Relaxed point defects in InSiS3 (P-31m)

Each is one defect in a periodic cell, named by the atoms that it adds and removes. Nearby atoms may have rearranged, and its site needn't be the most stable one. Unless it was free, the lattice is the bulk crystal's, which may come from another functional.

In in place of one Si atom (In13S36Si11, charge +1), loosely relaxed in r2SCAN+rVV10:
60
Lattice="9.3133 5.377 0 0 10.7541 0 0 0 13.0911" pbc="T T T"
In 9.218 8.986 0.171
In 3.203 12.462 0.182
S 8.519 14.745 1.006
Si 3.105 5.346 1.091
Si 6.256 10.81 1.123
S 5.175 5.328 1.591
S 2.062 7.13 1.601
S 2.081 3.57 1.72
S 5.226 9.025 1.687
S 8.315 10.954 1.673
S 5.36 12.67 1.673
S 7.907 7.522 1.848
S 2.587 10.588 1.846
In 0.39 0.642 2.284
S 0.983 1.724 4.843
S 4.123 3.597 4.863
S 1.032 5.381 4.866
S 7.236 5.377 4.879
S 4.125 7.175 4.875
S 1.008 8.972 4.863
S 7.235 8.996 4.9
S 4.151 10.779 4.908
S 7.236 12.56 4.912
Si 3.093 5.38 5.418
Si 6.208 10.773 5.471
Si 9.271 16.086 5.493
In 6.182 3.582 6.576
In 6.186 7.185 6.568
In 3.103 8.958 6.56
In 9.275 9.013 6.577
In 9.301 12.533 6.574
In 3.153 12.552 6.583
Si 3.09 5.374 7.674
Si 9.303 5.379 7.735
Si 6.2 10.757 7.723
S 2.05 3.572 8.201
S 5.146 5.365 8.245
S 2.054 7.149 8.245
S 8.274 7.172 8.241
S 2.06 10.754 8.234
S 8.269 14.337 8.245
S 5.162 8.962 8.251
S 8.258 10.756 8.283
S 5.174 12.538 8.287
S 3.992 3.462 11.347
S 7.224 5.379 11.333
S 4.095 7.078 11.344
S 1.058 8.931 11.333
S 7.229 12.495 11.316
S 1.009 5.192 11.357
S 7.245 8.944 11.43
S 4.14 10.742 11.432
Si 3.056 5.281 11.928
S 0.867 1.472 12.033
Si 6.205 10.726 11.958
Si 9.109 15.756 12.237
In 6.101 3.565 12.858
In 0.053 7.066 12.886
In 6.159 7.14 13.03
In 3.12 8.892 13.02

In in place of one Si atom (In13S36Si11, charge -1), relaxed in r2SCAN+rVV10:
60
Lattice="9.3133 5.377 0 0 10.7541 0 0 0 13.0911" pbc="T T T"
In 6.224 7.156 0.011
In 9.279 8.937 0.024
In 3.092 8.962 0.008
In 3.108 12.497 0.025
In 9.296 12.552 0.022
In 6.232 14.317 0.024
Si 6.204 10.735 1.093
Si 3.097 5.349 1.161
In 0.009 0.013 1.444
S 5.174 8.952 1.649
S 2.066 3.558 1.695
S 5.15 5.338 1.714
S 2.064 7.121 1.717
S 8.256 10.736 1.662
S 5.179 12.512 1.664
S 8.083 7.425 1.769
S 2.394 10.701 1.764
S 8.133 14.063 1.75
S 1.035 1.804 4.899
S 4.14 3.616 4.877
S 1.049 5.402 4.88
S 7.262 5.402 4.88
S 4.14 7.186 4.896
S 1.034 8.996 4.876
S 7.243 9 4.891
S 4.161 10.781 4.898
S 7.242 12.559 4.911
Si 3.107 5.394 5.438
Si 0.003 0.015 5.45
Si 6.213 10.771 5.465
In 3.114 1.803 6.574
In 6.203 3.596 6.568
In 0.004 7.177 6.571
In 6.215 7.184 6.568
In 3.104 8.977 6.568
In 9.308 8.979 6.569
Si 3.104 5.384 7.693
Si 9.312 5.383 7.703
Si 6.209 10.761 7.716
S 2.072 3.593 8.239
S 5.174 8.965 8.246
S 8.279 14.345 8.241
S 5.161 5.374 8.25
S 2.071 7.16 8.258
S 8.278 7.16 8.259
S 2.056 10.75 8.257
S 8.271 10.751 8.263
S 5.174 12.54 8.268
S 1.036 1.79 11.44
S 4.142 3.593 11.429
S 1.048 5.381 11.433
S 7.26 5.378 11.425
S 4.133 7.152 11.447
S 1.03 8.977 11.425
S 7.242 8.978 11.363
S 4.16 10.757 11.366
S 7.239 12.534 11.383
Si 6.21 10.747 11.93
Si 3.101 5.36 12
Si 0.002 0.001 12.054

In in place of one S atom (In13S35Si12, charge +1), loosely relaxed in r2SCAN+rVV10:
60
Lattice="9.3133 5.377 0 0 10.7541 0 0 0 13.0911" pbc="T T T"
In 3.198 8.952 0.026
In 9.258 8.97 0.049
In 9.301 12.554 0.046
Si 3.095 5.29 1.121
Si 6.2 10.713 1.084
S 2.086 3.44 1.597
Si 9.18 5.446 1.565
S 5.043 12.431 1.635
S 5.133 5.317 1.676
S 2.063 7.062 1.717
S 8.048 7.255 1.722
S 5.264 8.896 1.657
S 8.245 10.779 1.698
S 8.137 14.282 1.723
In 2.298 10.318 2.518
S 1.086 9.06 4.731
S 1.047 1.841 4.806
S 4.117 3.616 4.813
S 1.035 5.423 4.824
S 7.248 5.416 4.77
S 4.125 7.199 4.835
S 7.253 8.999 4.786
S 4.138 10.786 4.815
S 7.264 12.573 4.823
Si 9.305 5.431 5.315
Si 6.232 10.775 5.337
Si 3.096 5.402 5.38
In 3.087 1.837 6.541
In 6.197 3.61 6.473
In 6.224 7.182 6.48
In 3.093 8.949 6.548
In 9.293 8.988 6.506
In 9.287 12.483 6.555
Si 0.005 0.005 7.574
Si 3.104 5.388 7.639
Si 6.177 10.763 7.6
S 8.29 14.339 8.12
S 2.046 3.612 8.193
S 5.169 5.381 8.176
S 8.287 7.15 8.164
S 2.052 7.16 8.209
S 5.175 8.961 8.156
S 8.225 10.735 8.205
S 2.052 10.755 8.169
S 5.171 12.547 8.176
S 4.204 3.703 11.276
S 7.267 8.978 11.349
S 4.184 10.736 11.324
S 1.024 5.398 11.408
S 4.129 7.186 11.422
S 7.243 12.562 11.404
S 7.401 5.362 11.513
S 1.024 1.763 11.564
S 1.059 9.02 11.611
Si 6.24 10.749 11.915
Si 3.075 5.398 11.955
Si 0.065 10.761 12.349
In 3.252 1.91 12.802
In 6.22 7.124 13.01
In 6.228 3.602 13.087

In in place of one S atom (In13S35Si12, charge +3), loosely relaxed in r2SCAN+rVV10:
60
Lattice="9.3133 5.377 0 0 10.7541 0 0 0 13.0911" pbc="T T T"
In 0.027 3.618 0.021
In 0.053 7.125 0.023
In 6.314 7.122 0.012
In 6.302 14.352 0.004
Si 3.183 5.357 1.05
Si 6.188 10.722 1.102
Si 0.01 10.743 1.322
S 2.151 3.525 1.558
S 2.163 7.17 1.592
S 5.082 8.967 1.621
S 5.032 12.452 1.646
S 5.226 5.337 1.658
S 8.237 10.738 1.717
S 8.306 7.164 1.779
S 8.324 14.288 1.762
In 2.209 10.862 3.039
S 1.014 9.055 4.739
S 0.99 1.773 4.797
S 4.025 3.591 4.845
S 7.159 5.407 4.802
S 7.215 8.978 4.788
S 7.225 12.583 4.823
S 0.953 5.412 4.869
S 4.036 7.193 4.852
S 4.096 10.774 4.862
Si 6.227 10.772 5.319
Si 3.021 5.391 5.409
Si 9.199 5.388 5.38
In 6.126 3.597 6.492
In 6.135 7.174 6.498
In 3.024 1.865 6.626
In 3.003 8.901 6.596
In 9.2 9.053 6.595
In 9.211 12.477 6.612
Si 9.248 5.383 7.63
Si 6.083 10.76 7.594
Si 3.043 5.384 7.667
S 1.965 3.616 8.235
S 5.111 5.365 8.194
S 8.221 7.169 8.175
S 5.101 8.955 8.16
S 1.993 10.749 8.184
S 5.105 12.546 8.194
S 8.219 14.342 8.158
S 1.979 7.146 8.253
S 8.118 10.754 8.254
S 4.308 3.656 11.248
S 4.327 7.056 11.262
S 4.236 10.73 11.283
S 1.101 5.38 11.365
S 7.308 8.941 11.419
S 7.303 12.55 11.44
S 1.105 1.796 11.472
S 7.473 5.363 11.51
S 1.131 8.965 11.468
Si 3.173 5.358 11.875
Si 6.278 10.738 11.933
Si 0.2 10.746 12.137
In 3.305 1.929 12.756
In 3.318 8.767 12.772

In in place of one S atom (In13S35Si12, charge -1), loosely relaxed in r2SCAN+rVV10:
60
Lattice="9.3133 5.377 0 0 10.7541 0 0 0 13.0911" pbc="T T T"
In 9.24 8.958 0.014
In 9.293 12.597 0.006
Si 6.169 10.718 1.017
Si 3.009 5.324 1.146
Si 9.249 5.446 1.368
S 2.017 3.452 1.594
S 8.052 7.222 1.623
S 5.169 8.954 1.612
S 5.037 12.438 1.597
S 8.116 14.324 1.633
S 5.05 5.333 1.7
S 1.98 7.113 1.703
S 8.205 10.785 1.652
In 2.422 10.249 2.561
S 1.103 1.785 4.902
S 4.175 3.613 4.885
S 1.088 5.39 4.897
S 7.307 5.398 4.851
S 4.165 7.196 4.893
S 1.074 8.964 4.92
S 7.301 8.994 4.86
S 7.316 12.556 4.899
S 4.242 10.801 4.978
Si 3.146 5.393 5.444
Si 0.039 10.763 5.437
Si 6.315 10.773 5.475
In 6.27 7.178 6.538
In 0.043 3.597 6.562
In 0.035 7.162 6.628
In 3.16 8.96 6.622
In 3.164 12.571 6.621
In 6.263 14.351 6.553
Si 3.158 5.387 7.702
Si 0.035 10.754 7.694
Si 6.279 10.762 7.722
S 5.217 5.383 8.241
S 8.328 7.164 8.235
S 5.255 8.951 8.229
S 2.115 3.601 8.254
S 2.122 7.155 8.286
S 2.093 10.748 8.259
S 8.331 10.742 8.295
S 5.256 12.559 8.254
S 8.301 14.365 8.261
S 4.328 10.8 10.978
S 0.857 9.028 11.344
S 7.285 8.99 11.317
S 0.915 1.774 11.393
S 4.084 3.634 11.365
S 0.997 5.4 11.4
S 4.045 7.204 11.42
S 7.264 12.586 11.399
S 7.208 5.402 11.455
Si 6.246 10.766 11.839
Si 3.031 5.397 11.985
Si 9.24 5.394 12.146
In 3.042 9.26 12.848
In 3.091 12.363 12.826
In 6.119 7.185 13.021
In 6.121 3.597 13.075

In in place of one S atom (In13S35Si12, charge +2, atomic moments summing to 0.6 μB), loosely relaxed in r2SCAN+rVV10:
60
Lattice="9.3133 5.377 0 0 10.7541 0 0 0 13.0911" pbc="T T T"
In 9.244 8.993 0.039
In 9.253 12.541 0.023
Si 3.087 5.37 1.063
Si 6.099 10.759 1.08
Si 9.218 5.4 1.403
S 2.047 3.556 1.594
S 2.068 7.195 1.582
S 4.972 9.007 1.592
S 4.977 12.502 1.618
S 5.12 5.37 1.667
S 8.137 7.213 1.737
S 8.141 10.755 1.707
S 8.167 14.291 1.725
In 2.415 10.405 2.769
S 1.079 1.781 4.813
S 4.131 3.599 4.84
S 1.049 5.41 4.848
S 7.259 5.399 4.802
S 1.084 9.027 4.789
S 7.274 8.973 4.807
S 4.13 7.196 4.865
S 4.185 10.775 4.912
S 7.292 12.56 4.856
Si 3.112 5.389 5.402
Si 9.307 5.403 5.377
Si 6.288 10.757 5.386
In 0 3.603 6.527
In 6.217 3.593 6.503
In 6.235 7.163 6.51
In 3.111 1.833 6.592
In 3.114 8.925 6.615
In 9.304 12.476 6.601
Si 0.015 10.747 7.63
Si 6.213 10.748 7.646
Si 3.123 5.372 7.659
S 2.059 3.598 8.217
S 5.187 5.361 8.198
S 2.069 7.138 8.249
S 8.306 7.152 8.191
S 5.208 8.945 8.197
S 2.067 10.744 8.209
S 5.2 12.533 8.212
S 8.3 14.33 8.172
S 8.26 10.718 8.25
S 4.199 3.673 11.26
S 4.232 7.07 11.259
S 4.139 10.775 11.281
S 1.005 5.408 11.383
S 7.224 8.98 11.393
S 7.212 12.569 11.413
S 1.011 1.802 11.5
S 7.378 5.374 11.481
S 1.021 9.007 11.481
Si 3.073 5.378 11.891
Si 6.19 10.764 11.911
Si 0.072 10.771 12.207
In 3.217 8.803 12.735
In 3.195 1.959 12.8
In 6.209 3.63 13.086
In 6.229 7.125 13.074

Si in place of one In atom (In11S36Si13, charge +1), loosely relaxed in r2SCAN+rVV10:
60
Lattice="9.3133 5.377 0 0 10.7541 0 0 0 13.0911" pbc="T T T"
In 6.201 3.584 0.022
In 0.009 7.214 0.002
Si 9.293 8.967 0
Si 0.028 0.046 1.121
Si 3.039 5.38 1.119
Si 6.244 10.681 1.12
S 1.859 3.586 1.507
S 8.37 7.316 1.542
S 8.38 10.568 1.543
S 5.09 5.314 1.718
S 2.04 7.175 1.681
S 5.174 8.913 1.658
S 2.087 10.752 1.669
S 5.266 12.476 1.723
S 8.266 14.416 1.696
S 4.131 3.605 4.838
S 1.048 5.39 4.85
S 7.264 5.399 4.839
S 7.248 8.982 4.847
S 1.036 1.799 4.869
S 4.135 7.179 4.879
S 1.043 8.984 4.855
S 4.154 10.763 4.861
S 7.251 12.545 4.865
Si 0.005 0.007 5.417
Si 3.104 5.382 5.418
Si 6.213 10.756 5.418
In 6.203 3.589 6.53
In 0.012 7.167 6.545
In 6.218 7.165 6.541
In 9.31 8.963 6.547
In 3.11 12.545 6.543
In 3.099 8.965 6.561
Si 3.105 5.37 7.672
Si 9.312 5.375 7.67
Si 6.21 10.749 7.672
S 2.072 3.579 8.221
S 5.164 5.359 8.23
S 8.277 7.149 8.243
S 5.185 8.954 8.225
S 8.267 10.74 8.238
S 2.053 10.75 8.248
S 5.177 12.529 8.232
S 8.276 14.336 8.208
S 2.066 7.14 8.252
S 4.146 3.566 11.41
S 7.218 5.4 11.409
S 4.063 7.143 11.389
S 1.041 9.068 11.367
S 4.239 10.71 11.368
S 7.276 12.569 11.434
S 7.446 8.962 11.543
S 0.924 1.975 11.581
S 0.955 5.218 11.555
Si 3.082 5.327 11.966
Si 9.273 5.431 11.968
Si 6.285 10.754 11.969
In 6.172 7.136 13.087
In 3.101 8.962 13.066
In 3.161 12.514 13.088

Si in place of one In atom (In11S36Si13, charge -1), relaxed in r2SCAN+rVV10:
60
Lattice="9.3133 5.377 0 0 10.7541 0 0 0 13.0911" pbc="T T T"
Si 0 3.569 -0.001
In 0.013 7.073 0.008
In 6.202 14.329 0.015
Si 3.121 5.367 1.131
Si 6.209 10.759 1.127
Si 9.301 16.113 1.114
S 2.07 3.619 1.696
S 5.188 5.388 1.681
S 8.297 7.138 1.683
S 2.094 7.155 1.686
S 5.175 8.964 1.666
S 2.044 10.731 1.68
S 8.246 10.74 1.717
S 5.148 12.529 1.683
S 8.293 14.302 1.661
S 1.036 1.798 4.874
S 4.137 3.606 4.851
S 1.048 5.394 4.858
S 7.259 5.393 4.855
S 4.139 7.171 4.872
S 1.033 8.984 4.853
S 7.246 8.983 4.85
S 4.156 10.767 4.853
S 7.242 12.553 4.88
Si 0.002 0.007 5.416
Si 3.105 5.381 5.417
Si 6.213 10.759 5.417
In 6.199 3.589 6.545
In 0.007 7.169 6.549
In 6.215 7.168 6.543
In 3.101 8.963 6.544
In 9.307 8.966 6.545
In 3.113 12.542 6.543
Si 3.104 5.373 7.673
Si 6.208 10.748 7.673
Si 0 10.752 7.672
S 2.072 3.579 8.214
S 5.159 5.365 8.236
S 2.073 7.149 8.239
S 8.278 7.149 8.236
S 5.177 8.956 8.214
S 2.057 10.741 8.231
S 8.266 10.741 8.235
S 5.174 12.523 8.239
S 8.281 14.337 8.214
S 0.996 1.78 11.397
S 4.148 3.618 11.396
S 1.074 5.373 11.394
S 7.26 5.359 11.406
S 4.171 7.177 11.424
S 1.029 8.947 11.401
S 7.234 8.988 11.381
S 4.136 10.79 11.409
S 7.239 12.537 11.426
Si 3.111 5.393 11.968
Si 0.011 10.742 11.953
Si 6.2 10.747 11.969
In 3.043 1.836 13.088
In 6.282 7.202 13.079
In 3.102 8.968 13.073

Si in place of one S atom (In12S35Si13, charge +2), relaxed in r2SCAN+rVV10:
60
Lattice="9.3133 5.377 0 0 10.7541 0 0 0 13.0911" pbc="T T T"
In 6.186 7.17 0.012
In 9.219 9.021 0.076
In 9.242 12.559 0.063
Si 3.054 5.389 1.083
Si 6.079 10.78 1.092
S 2.029 3.573 1.616
Si 9.107 5.414 1.598
S 2.038 7.195 1.64
S 4.995 9.017 1.627
S 4.978 12.535 1.619
S 5.086 5.384 1.673
S 8.122 10.78 1.727
S 8.047 7.274 1.787
S 8.067 14.272 1.75
Si 1.813 10.698 2.965
S 1.153 1.624 4.501
S 1.097 9.058 4.492
S 7.22 5.369 4.746
S 4.167 3.57 4.775
S 4.167 7.139 4.78
S 4.326 10.732 4.81
S 1.06 5.361 4.873
S 7.392 8.945 4.885
S 7.386 12.531 4.904
Si 9.278 16.109 5.218
Si 3.142 5.35 5.361
Si 6.359 10.73 5.441
In 3.199 8.915 6.426
In 3.203 12.521 6.43
In 6.257 7.143 6.482
In 6.236 14.305 6.483
In 0.002 3.683 6.677
In 0.001 7.018 6.69
Si 0.081 10.721 7.481
Si 3.168 5.341 7.619
Si 6.235 10.723 7.69
S 2.133 10.701 8.029
S 8.377 7.101 8.119
S 8.358 14.344 8.112
S 2.132 3.533 8.155
S 5.228 5.335 8.165
S 2.134 7.132 8.177
S 5.213 8.908 8.166
S 5.199 12.513 8.197
S 8.264 10.717 8.384
S 4.171 3.701 11.266
S 4.185 7.128 11.312
S 4.127 10.781 11.31
S 0.99 5.431 11.4
S 7.214 8.996 11.412
S 7.21 12.587 11.42
S 0.995 1.804 11.605
S 7.391 5.408 11.569
S 1.022 9.059 11.615
Si 3.053 5.409 11.913
Si 6.182 10.784 11.925
Si 0.056 0.045 12.388
In 3.205 1.97 12.837
In 3.205 8.849 12.885
In 6.179 3.638 13.09

Si in place of one S atom (In12S35Si13, charge -2), loosely relaxed in r2SCAN+rVV10:
60
Lattice="9.3133 5.377 0 0 10.7541 0 0 0 13.0911" pbc="T T T"
In 0.004 3.526 0.002
In 6.153 3.558 0.027
In 0.005 7.2 0.009
In 6.173 7.181 0.011
In 2.99 9.083 0.053
In 2.994 12.402 0.111
Si 6.234 10.736 1.114
Si 0.054 10.753 1.138
Si 3.03 5.369 1.231
S 8.222 7.138 1.637
S 8.301 10.721 1.642
S 8.221 14.352 1.618
S 5.105 5.359 1.735
S 5.266 8.937 1.698
S 2.017 3.606 1.778
S 2.001 7.118 1.782
S 5.305 12.516 1.765
Si 2.208 10.712 1.919
S 4.156 3.603 4.85
S 7.28 5.386 4.836
S 1.056 8.976 4.846
S 7.268 8.984 4.846
S 1.051 1.797 4.873
S 1.065 5.384 4.866
S 4.151 7.171 4.868
S 4.187 10.767 4.873
S 7.272 12.545 4.88
Si 3.122 5.378 5.416
Si 0.023 10.753 5.4
Si 6.242 10.757 5.43
In 0.012 3.583 6.546
In 0.029 7.169 6.545
In 6.236 7.165 6.525
In 3.122 8.964 6.543
In 3.132 12.54 6.541
In 6.224 14.338 6.537
Si 3.121 5.369 7.671
Si 0.009 10.746 7.658
Si 6.233 10.745 7.684
S 2.095 3.577 8.218
S 5.176 5.364 8.229
S 2.092 7.143 8.24
S 8.282 7.138 8.223
S 5.199 8.948 8.208
S 2.065 10.738 8.222
S 8.289 10.738 8.243
S 5.196 12.526 8.233
S 8.283 14.34 8.205
S 0.91 1.778 11.303
S 0.892 8.971 11.285
S 4.201 10.761 11.273
S 1.037 5.372 11.434
S 7.161 5.382 11.437
S 7.244 8.982 11.391
S 7.239 12.54 11.425
S 4.048 3.561 11.515
S 4.051 7.19 11.508
Si 6.186 10.749 11.944
Si 9.251 5.373 11.955
Si 3.064 5.374 12.069

Si in place of one S atom (In12S35Si13, charge -4), loosely relaxed in r2SCAN+rVV10:
60
Lattice="9.3133 5.377 0 0 10.7541 0 0 0 13.0911" pbc="T T T"
In 6.15 3.561 0.028
In 0 7.208 0.039
In 9.31 8.915 0.001
In 2.98 9.096 0.038
In 2.985 12.406 0.098
Si 6.232 10.733 1.108
Si 0.057 10.758 1.134
Si 3.035 5.379 1.224
S 8.217 7.143 1.607
S 8.214 14.371 1.635
S 5.114 5.379 1.703
S 5.271 8.924 1.66
S 8.294 10.72 1.656
S 2.015 3.62 1.766
S 2.017 7.126 1.788
S 5.308 12.515 1.755
Si 2.213 10.721 1.918
S 0.894 1.772 4.715
S 4.225 3.744 4.721
S 4.315 10.577 4.66
S 7.234 5.329 4.883
S 1.093 5.407 4.868
S 4.125 7.23 4.914
S 1.029 8.991 4.871
S 7.342 8.959 4.899
S 7.274 12.516 4.891
Si 3.151 5.398 5.42
Si 9.299 5.398 5.408
Si 6.25 10.712 5.421
In 0.118 3.519 6.549
In 6.234 7.164 6.524
In 3.124 9.1 6.538
In 6.124 14.274 6.547
In 0.033 7.15 6.572
In 3.155 12.502 6.55
Si 3.085 5.383 7.685
Si 0.003 10.707 7.678
Si 6.27 10.771 7.688
S 5.15 5.377 8.228
S 8.267 7.099 8.233
S 2.118 7.205 8.205
S 5.213 8.979 8.203
S 8.335 10.677 8.21
S 8.218 14.319 8.167
S 2.037 3.709 8.372
S 1.958 10.587 8.405
S 5.405 12.53 8.415
S 0.898 1.782 11.304
S 0.866 8.959 11.298
S 4.205 10.768 11.269
S 1.024 5.385 11.449
S 7.158 5.378 11.421
S 7.247 8.997 11.37
S 7.246 12.548 11.445
S 4.04 3.565 11.51
S 4.032 7.19 11.483
Si 9.242 5.373 11.95
Si 6.188 10.759 11.938
Si 3.055 5.378 12.06
In 6.17 7.191 13.064

Si in place of one S atom (In12S35Si13, charge +3, atomic moments summing to 0.5 μB), loosely relaxed in r2SCAN+rVV10:
60
Lattice="9.3133 5.377 0 0 10.7541 0 0 0 13.0911" pbc="T T T"
In 6.196 3.631 0.007
In 6.209 7.167 0.029
In 9.269 12.542 0.036
In 9.255 9.026 0.059
Si 3.086 5.391 1.064
Si 6.096 10.773 1.102
Si 9.162 5.399 1.453
S 2.058 3.574 1.596
S 2.066 7.202 1.602
S 4.997 9.014 1.624
S 4.983 12.525 1.629
S 5.121 5.383 1.674
S 8.143 10.774 1.725
S 8.141 7.234 1.796
S 8.146 14.289 1.757
Si 1.703 10.747 3.1
S 1.099 1.635 4.501
S 1.086 9.089 4.462
S 7.18 5.374 4.739
S 4.12 3.561 4.794
S 4.123 7.147 4.792
S 4.262 10.738 4.824
S 1.022 5.375 4.903
S 7.364 8.949 4.88
S 7.373 12.542 4.916
Si 9.219 5.357 5.25
Si 3.108 5.352 5.38
Si 6.329 10.736 5.419
In 6.234 7.146 6.481
In 3.206 8.897 6.488
In 3.213 12.547 6.506
In 6.214 14.311 6.487
In 9.283 9.086 6.713
In 9.284 12.38 6.752
Si 0.063 10.725 7.507
Si 3.153 5.344 7.64
Si 6.202 10.726 7.68
S 2.116 10.706 8.036
S 8.358 7.108 8.124
S 8.334 14.351 8.129
S 2.108 3.543 8.188
S 5.218 5.339 8.17
S 2.119 7.136 8.209
S 5.207 8.906 8.185
S 5.198 12.521 8.224
S 8.222 10.719 8.41
S 4.206 3.691 11.254
S 4.232 7.101 11.28
S 4.151 10.778 11.295
S 1.017 5.422 11.378
S 7.231 8.982 11.431
S 7.226 12.585 11.431
S 1.026 1.817 11.546
S 1.048 9.027 11.536
S 7.403 5.405 11.558
Si 3.083 5.397 11.893
Si 6.198 10.778 11.934
Si 0.106 10.787 12.26
In 3.229 1.973 12.807
In 3.24 8.821 12.809

Si in place of one S atom (In12S35Si13, charge -1, atomic moments summing to 0.5 μB), relaxed in r2SCAN+rVV10:
60
Lattice="9.3133 5.377 0 0 10.7541 0 0 0 13.0911" pbc="T T T"
In 6.142 3.572 0.006
In 9.283 8.943 0.009
In 3.044 9.105 0.011
In 9.312 12.567 0.013
Si 6.209 10.731 1.098
Si 3.044 5.351 1.184
Si 9.29 5.395 1.216
S 8.191 14.325 1.645
S 2.024 3.542 1.698
S 5.102 5.346 1.724
S 2.011 7.124 1.744
S 8.17 7.173 1.658
S 5.205 8.947 1.671
S 8.26 10.747 1.672
S 5.185 12.494 1.697
Si 2.16 10.674 2.042
S 7.281 5.386 4.846
S 1.055 1.793 4.876
S 4.159 3.6 4.853
S 1.068 5.382 4.864
S 4.154 7.17 4.872
S 1.055 8.972 4.852
S 7.272 8.982 4.852
S 4.194 10.765 4.884
S 7.273 12.546 4.878
Si 3.126 5.377 5.419
Si 0.024 10.752 5.409
Si 6.25 10.757 5.436
In 0.018 3.584 6.548
In 0.029 7.162 6.55
In 6.241 7.165 6.534
In 3.127 8.96 6.549
In 6.229 14.336 6.542
In 3.138 12.54 6.55
Si 3.127 5.368 7.674
Si 0.019 10.744 7.665
Si 6.241 10.746 7.687
S 2.096 3.576 8.22
S 5.183 5.362 8.232
S 2.095 7.144 8.242
S 8.297 7.141 8.231
S 5.206 8.948 8.214
S 2.075 10.736 8.229
S 8.297 10.737 8.249
S 5.205 12.527 8.24
S 8.296 14.335 8.214
S 4.218 10.76 11.247
S 0.96 1.778 11.392
S 4.073 3.584 11.445
S 1.024 5.382 11.419
S 7.198 5.389 11.442
S 0.946 8.999 11.373
S 7.252 8.976 11.378
S 7.248 12.554 11.424
S 4.06 7.189 11.48
Si 6.213 10.752 11.929
Si 3.06 5.374 12.025
Si 9.258 5.382 12.029
In 6.154 7.173 13.088
In 3.053 12.39 13.081

S in place of one In atom (In11S37Si12, charge +1), relaxed in r2SCAN+rVV10:
60
Lattice="9.3133 5.377 0 0 10.7541 0 0 0 13.0911" pbc="T T T"
In 6.206 3.583 0.015
In 0.007 7.178 0.005
In 3.135 12.535 -0.001
Si 0.032 0.029 1.115
Si 3.061 5.382 1.126
Si 6.229 10.708 1.128
S 1.957 3.588 1.617
S 8.326 7.251 1.618
S 8.33 10.654 1.641
S 5.119 5.343 1.704
S 2.051 7.171 1.681
S 5.179 8.928 1.664
S 2.083 10.753 1.676
S 5.229 12.5 1.711
S 8.282 14.392 1.685
S 4.131 3.607 4.836
S 7.264 5.398 4.838
S 7.247 8.98 4.848
S 1.037 1.797 4.872
S 1.046 5.394 4.856
S 4.135 7.178 4.881
S 1.042 8.982 4.857
S 4.154 10.761 4.86
S 7.249 12.545 4.865
Si 0.005 0.005 5.418
Si 3.103 5.382 5.418
Si 6.213 10.756 5.417
In 6.202 3.585 6.528
In 0.008 7.168 6.549
In 6.218 7.163 6.541
In 9.308 8.963 6.548
In 3.112 12.541 6.543
In 3.098 8.965 6.56
Si 3.105 5.367 7.673
Si 6.211 10.75 7.672
Si 9.309 16.127 7.672
S 2.072 3.574 8.218
S 5.165 5.355 8.227
S 8.276 7.149 8.242
S 5.185 8.954 8.223
S 2.051 10.747 8.25
S 8.267 10.74 8.24
S 5.175 12.528 8.232
S 8.273 14.335 8.211
S 2.068 7.138 8.254
S 4.145 3.574 11.405
S 7.226 5.392 11.409
S 4.094 7.148 11.399
S 1.034 9.029 11.377
S 4.209 10.732 11.385
S 7.271 12.558 11.427
S 0.965 1.893 11.469
S 0.993 5.297 11.459
S 7.354 8.96 11.458
Si 3.093 5.338 11.965
Si 9.283 5.41 11.955
Si 6.259 10.762 11.973
In 6.189 7.154 13.082
S 9.305 8.95 13.087
In 3.1 8.963 13.074

S in place of one In atom (In11S37Si12, charge -1), loosely relaxed in r2SCAN+rVV10:
60
Lattice="9.3133 5.377 0 0 10.7541 0 0 0 13.0911" pbc="T T T"
In 6.247 14.305 0.026
In 6.362 7.06 0.3
Si 3.083 5.301 1.085
Si 6.141 10.744 1.12
Si 0.013 10.64 1.174
S 8.285 10.631 1.486
S 8.393 14.098 1.527
S 2.079 7.11 1.613
S 1.995 3.604 1.68
S 5.19 8.956 1.734
S 2.102 10.69 1.668
S 5.175 12.512 1.717
S 5.118 5.253 1.759
S 8.222 6.785 2.055
S 1.034 5.4 4.847
S 0.997 9.002 4.826
S 1.005 1.805 4.881
S 4.123 3.603 4.873
S 7.209 5.368 4.917
S 4.134 7.174 4.86
S 7.227 8.989 4.859
S 4.139 10.779 4.851
S 7.225 12.553 4.87
Si 3.093 5.388 5.41
Si 9.283 5.391 5.425
Si 6.194 10.766 5.419
In 3.085 1.807 6.544
In 3.081 8.98 6.505
In 9.291 8.977 6.547
In 9.301 12.564 6.525
In 6.184 3.598 6.586
In 6.19 7.175 6.568
Si 3.08 5.399 7.667
Si 9.302 5.384 7.681
Si 6.196 10.764 7.672
S 2.052 3.604 8.211
S 2.066 7.205 8.179
S 8.264 7.16 8.248
S 5.165 8.978 8.223
S 2.053 10.757 8.214
S 8.253 10.755 8.232
S 5.158 12.537 8.242
S 8.28 14.343 8.234
S 5.125 5.39 8.262
S 1.335 5.619 11.051
S 1.099 9.062 11.33
S 0.976 1.835 11.37
S 4.215 3.594 11.419
S 4.161 10.779 11.372
S 7.268 12.526 11.353
S 7.292 5.407 11.491
S 4.404 7.196 11.57
S 7.303 8.993 11.583
Si 3.213 5.429 11.913
Si 0.052 0.053 12.001
Si 6.177 10.821 11.963
In 0.172 7.078 12.82
S 8.873 9.19 13.049
In 2.911 1.901 13.079
In 3.138 8.948 13.06
